Relaxed surfaces of SnSO5 (P4122)

Miller indices refer to the conventional cell with roughly a = 5.3 Å, c = 12.8 Å. A slab's termination, or an adsorbate's site, needn't be the most stable one. Unless it was free, the lattice is the bulk crystal's, which may come from another functional.

A (100) slab (40 O, 8 S and 8 Sn atoms), relaxed in r2SCAN with the first 22 atoms held:
56
Lattice="5.2954 0 0 0 12.7272 0 0 0 24.9265" pbc="T T F"
O 4.187 7.955 10.924
O 1.108 11.136 10.924
Sn 0 9.545 11.011
O 5.024 0.671 11.202
O 2.62 0.819 11.198
S 3.877 1.591 11.234
S 1.418 4.773 11.234
O 2.676 5.545 11.198
O 0.272 5.693 11.202
O 1.382 8.727 12.435
O 3.913 10.364 12.435
O 3.913 2.363 12.491
O 1.382 4 12.491
O 0.272 7.035 13.724
O 2.676 7.182 13.729
S 1.418 7.955 13.693
S 3.877 11.136 13.693
O 2.62 11.909 13.729
O 5.024 12.056 13.724
Sn 0 3.182 13.916
O 1.108 1.591 14.003
O 4.187 4.773 14.003
O 1.719 8.464 7.168
O 3.577 10.627 7.168
O 5.289 7.218 8.287
O 0.007 11.873 8.287
S 1.361 7.85 8.388
S 3.934 11.241 8.388
O 1.007 1.604 8.567
O 4.288 4.759 8.567
O 2.285 6.676 8.731
O 3.011 12.415 8.731
Sn 0 3.182 8.841
O 1.371 8.753 9.571
O 3.924 10.338 9.571
Sn 4.054 6.426 9.743
Sn 1.242 12.665 9.743
O 3.85 2.543 10.09
O 1.445 3.821 10.09
O 1.445 8.907 14.837
O 3.85 10.184 14.837
Sn 1.242 0.063 15.183
Sn 4.054 6.301 15.183
O 3.924 2.389 15.355
O 1.371 3.975 15.355
Sn 0 9.545 16.085
O 3.011 0.312 16.195
O 2.285 6.051 16.195
O 4.288 7.968 16.359
O 1.007 11.123 16.359
S 3.934 1.486 16.539
S 1.361 4.877 16.539
O 0.007 0.855 16.639
O 5.289 5.509 16.639
O 3.577 2.101 17.758
O 1.719 4.263 17.758

A (100) slab (40 O, 8 S and 8 Sn atoms), relaxed in r2SCAN with the first 26 atoms held:
56
Lattice="5.2954 0 0 0 12.7272 0 0 0 23.669" pbc="T T F"
O 4.187 7.955 9.666
O 1.108 11.136 9.666
Sn 0 9.545 9.753
O 5.024 0.671 9.945
O 2.62 0.819 9.94
O 2.676 5.545 9.94
O 0.272 5.693 9.945
S 3.877 1.591 9.976
S 1.418 4.773 9.976
O 3.913 2.363 11.234
O 1.382 4 11.234
O 1.382 8.727 11.178
O 3.913 10.364 11.178
S 1.418 7.955 12.435
S 3.877 11.136 12.435
O 0.272 7.035 12.467
O 2.676 7.182 12.471
O 2.62 11.909 12.471
O 5.024 12.056 12.467
O 1.108 1.591 12.745
Sn 0 3.182 12.658
O 4.187 4.773 12.745
O 1.387 8.875 13.582
O 3.909 10.216 13.582
Sn 1.195 0 13.853
Sn 4.1 6.364 13.853
O 5.287 7.254 6.991
O 0.008 11.837 6.991
S 1.377 7.908 7.073
S 3.918 11.182 7.073
O 0.985 1.592 7.288
O 4.31 4.771 7.288
O 2.319 6.709 7.417
O 2.976 12.381 7.417
Sn 0 3.182 7.594
O 1.374 8.785 8.302
O 3.921 10.306 8.302
Sn 4.059 6.429 8.485
Sn 1.236 12.662 8.485
O 3.845 2.542 8.827
O 1.45 3.822 8.827
O 3.907 2.397 14.063
O 1.389 3.966 14.063
O 2.939 0.365 14.928
O 2.356 5.999 14.928
O 4.236 7.967 15.016
Sn 0 9.545 14.958
O 1.059 11.124 15.016
S 3.908 1.483 15.242
S 1.387 4.88 15.242
O 5.255 0.823 15.324
O 0.04 5.541 15.324
O 3.595 2.133 16.465
O 1.701 4.23 16.465
O 0.538 9.2 17.134
O 4.758 9.89 17.134

A (201) slab (80 O, 16 S and 16 Sn atoms), relaxed in r2SCAN with the first 62 atoms held:
112
Lattice="5.2954 0 0 0 25.9994 0 0 0 28.5916" pbc="T T F"
Sn 4.1 17.612 11.537
O 5.024 11.756 11.735
O 2.62 11.902 11.761
O 1.387 20.126 11.782
O 1.382 6.932 11.991
S 3.877 12.651 11.953
O 3.909 21.439 12.056
O 1.108 25.626 12.072
Sn 0 1.202 12.311
O 3.913 8.535 12.324
S 1.418 15.766 12.601
O 4.187 2.741 12.72
O 2.676 16.529 12.723
O 0.272 16.673 12.758
Sn 1.195 23.842 12.833
O 0.272 5.012 12.908
O 2.676 5.156 12.943
O 4.187 18.944 12.946
S 1.418 5.92 13.065
O 3.913 13.151 13.342
Sn 0 20.484 13.355
O 3.909 0.246 13.61
O 1.108 22.059 13.594
S 3.877 9.035 13.713
O 1.382 14.754 13.675
O 1.387 1.56 13.884
O 2.62 9.784 13.905
O 5.024 9.929 13.931
Sn 4.1 4.073 14.129
O 5.024 24.217 14.327
O 1.387 6.587 14.374
O 2.62 24.362 14.353
S 3.877 25.111 14.545
O 3.909 7.9 14.648
O 1.382 19.392 14.583
O 1.108 12.087 14.664
Sn 0 13.662 14.903
O 3.913 20.995 14.917
S 1.418 2.227 15.193
O 2.676 2.99 15.316
O 0.272 3.134 15.35
O 4.187 15.202 15.312
Sn 1.195 10.303 15.425
O 4.187 5.405 15.538
O 0.272 17.473 15.5
O 2.676 17.617 15.535
S 1.418 18.38 15.657
Sn 0 6.945 15.947
O 3.913 25.611 15.934
O 1.108 8.52 16.186
O 3.909 12.706 16.203
O 1.382 1.215 16.267
S 3.877 21.495 16.305
O 1.387 14.02 16.476
O 2.62 22.244 16.497
O 5.024 22.389 16.523
Sn 4.1 16.534 16.721
O 5.024 10.678 16.919
O 2.62 10.823 16.945
O 1.387 19.047 16.967
S 3.877 11.572 17.138
O 1.382 5.853 17.175
O 3.498 9.818 7.237
S 3.85 10.257 8.534
O 5.229 10.87 8.554
O 2.935 11.385 9.021
O 0.988 13.22 9.317
O 1.74 20.152 9.371
O 3.792 9.212 9.59
O 3.567 22.354 9.825
Sn 5.286 14.705 9.917
O 4.705 6.434 9.995
O 4.262 16.286 9.983
Sn 1.213 11.363 10.132
O 0.041 18.721 10.3
S 1.395 19.368 10.493
Sn 5.235 8.077 10.683
O 2.324 18.163 10.657
O 1.189 9.546 10.833
O 3.856 13.81 11.021
S 3.905 22.644 11.166
O 5.259 23.31 11.243
O 1.433 15.077 11.282
O 2.973 23.672 11.789
O 3.847 20.343 17.246
O 1.188 24.596 17.312
Sn 5.287 0.095 17.526
O 4.166 1.687 17.609
O 2.327 15.986 17.6
S 1.396 14.779 17.765
O 0.046 15.434 17.959
O 2.096 3.793 18.116
Sn 1.236 22.81 18.078
O 5.032 4.55 18.306
O 4.265 17.876 18.288
S 1.202 4.99 18.392
Sn 5.285 19.461 18.354
O 3.917 12.025 18.493
O 3.914 25.168 18.808
O 1.743 13.994 18.885
O 1.002 20.966 18.914
Sn 3.846 2.977 18.965
O 1.252 0.869 19.084
O 3.017 22.927 19.114
O 1.518 5.626 19.619
O 0 23.366 19.676
S 3.923 23.983 19.734
O 0.155 2.706 20.259
S 1.225 1.626 20.366
O 2.572 2.376 20.438
O 3.54 24.317 21.052
O 1.071 0.847 21.532
